Relaxed crystal structures

YMo (R-3m), relaxed in r2SCAN:
{"group": "R-3m", "cell": {"a": 4.315, "c": 18.79}, "sites": [["Y", "6c", 0, 0, 0.0989], ["Mo", "6c", 0, 0, 0.32]]}

YMo (C2/m), relaxed in r2SCAN:
{"group": "C2/m", "cell": {"a": 6.273, "b": 17.912, "c": 34.715, "beta": 89.19}, "sites": [["Mo", "2a", 0, 0, 0], ["Mo", "2b", 0, 0.5, 0], ["Mo", "4g", 0, 0.2502, 0], ["Mo", "8j", 0.2502, 0.1251, 0.0003], ["Mo", "4i", 0.2432, 0, 0.0643], ["Mo", "4i", 0.7446, 0, 0.0638], ["Mo", "8j", 0.2437, 0.2508, 0.0643], ["Mo", "8j", -0.0034, 0.1255, 0.0643], ["Mo", "8j", 0.4951, 0.1248, 0.064], ["Mo", "4i", -0.0011, 0, 0.1256], ["Mo", "4i", 0.4931, 0, 0.1285], ["Mo", "8j", 0.0031, 0.2536, 0.1274], ["Mo", "8j", 0.2275, 0.1272, 0.1259], ["Mo", "8j", 0.7321, 0.122, 0.1283], ["Y", "4i", 0.8349, 0, 0.2021], ["Y", "8j", 0.8498, 0.2007, 0.2027], ["Y", "8j", 0.871, 0.3982, 0.202], ["Y", "4i", 0.183, 0, 0.2885], ["Y", "8j", 0.1811, 0.1999, 0.289], ["Y", "8j", 0.1807, 0.3999, 0.2893], ["Y", "4i", 0.8453, 0, 0.373], ["Y", "8j", 0.845, 0.2001, 0.3731], ["Y", "8j", 0.8444, 0.4001, 0.3729], ["Y", "4i", 0.1689, 0, 0.4572], ["Y", "8j", 0.1689, 0.1999, 0.4573], ["Y", "8j", 0.1687, 0.4, 0.4572]]}

YMo (P4/nmm), relaxed in r2SCAN:
{"group": "P4/nmm", "origin": 2, "cell": {"a": 3.229, "c": 176.056}, "sites": [["Mo", "2c", 0.25, 0.25, 0.0044], ["Mo", "2c", 0.25, 0.25, -0.0132], ["Mo", "2c", 0.25, 0.25, 0.022], ["Mo", "2c", 0.25, 0.25, -0.0308], ["Mo", "2c", 0.25, 0.25, 0.0397], ["Mo", "2c", 0.25, 0.25, -0.0485], ["Mo", "2c", 0.25, 0.25, 0.0573], ["Mo", "2c", 0.25, 0.25, -0.0661], ["Mo", "2c", 0.25, 0.25, 0.0749], ["Mo", "2c", 0.25, 0.25, -0.0837], ["Mo", "2c", 0.25, 0.25, 0.0926], ["Mo", "2c", 0.25, 0.25, -0.1013], ["Mo", "2c", 0.25, 0.25, 0.1102], ["Mo", "2c", 0.25, 0.25, -0.1189], ["Mo", "2c", 0.25, 0.25, 0.1279], ["Mo", "2c", 0.25, 0.25, -0.1365], ["Mo", "2c", 0.25, 0.25, 0.1455], ["Mo", "2c", 0.25, 0.25, -0.1541], ["Mo", "2c", 0.25, 0.25, 0.1633], ["Mo", "2c", 0.25, 0.25, -0.1714], ["Y", "2c", 0.25, 0.25, 0.1829], ["Y", "2c", 0.25, 0.25, -0.2003], ["Y", "2c", 0.25, 0.25, 0.2165], ["Y", "2c", 0.25, 0.25, -0.2327], ["Y", "2c", 0.25, 0.25, 0.2489], ["Y", "2c", 0.25, 0.25, -0.2651], ["Y", "2c", 0.25, 0.25, 0.2813], ["Y", "2c", 0.25, 0.25, -0.2975], ["Y", "2c", 0.25, 0.25, 0.3137], ["Y", "2c", 0.25, 0.25, -0.3299], ["Y", "2c", 0.25, 0.25, 0.3461], ["Y", "2c", 0.25, 0.25, -0.3623], ["Y", "2c", 0.25, 0.25, 0.3785], ["Y", "2c", 0.25, 0.25, -0.3947], ["Y", "2c", 0.25, 0.25, 0.4109], ["Y", "2c", 0.25, 0.25, -0.4271], ["Y", "2c", 0.25, 0.25, 0.4433], ["Y", "2c", 0.25, 0.25, -0.4595], ["Y", "2c", 0.25, 0.25, 0.4757], ["Y", "2c", 0.25, 0.25, -0.4919]]}

YMo (P21/c), relaxed in r2SCAN:
{"group": "P2_1/c", "cell": {"a": 72.554, "b": 3.286, "c": 6.337, "beta": 92.4}, "sites": [["Y", "4e", 0.0206, 0.0001, 0.165], ["Y", "4e", 0.0618, 0.4998, 0.3746], ["Y", "4e", 0.1031, -0.0003, 0.2044], ["Y", "4e", 0.1443, 0.0001, 0.9142], ["Y", "4e", 0.1854, 0.5005, 0.7441], ["Y", "4e", 0.2269, 0.0069, 0.9552], ["Y", "4e", 0.2678, 0.5314, 0.7827], ["Y", "4e", 0.3126, 0.2409, 0.0362], ["Mo", "4e", 0.3407, 0.7489, 0.7991], ["Mo", "4e", 0.3603, 0.2488, 0.0584], ["Mo", "4e", 0.3826, 0.75, 0.3187], ["Mo", "4e", 0.4034, 0.2499, 0.5787], ["Mo", "4e", 0.4252, 0.75, 0.3392], ["Mo", "4e", 0.4463, 0.25, 0.0993], ["Mo", "4e", 0.468, 0.7501, 0.3596], ["Mo", "4e", 0.4892, 0.2499, 0.1197]]}
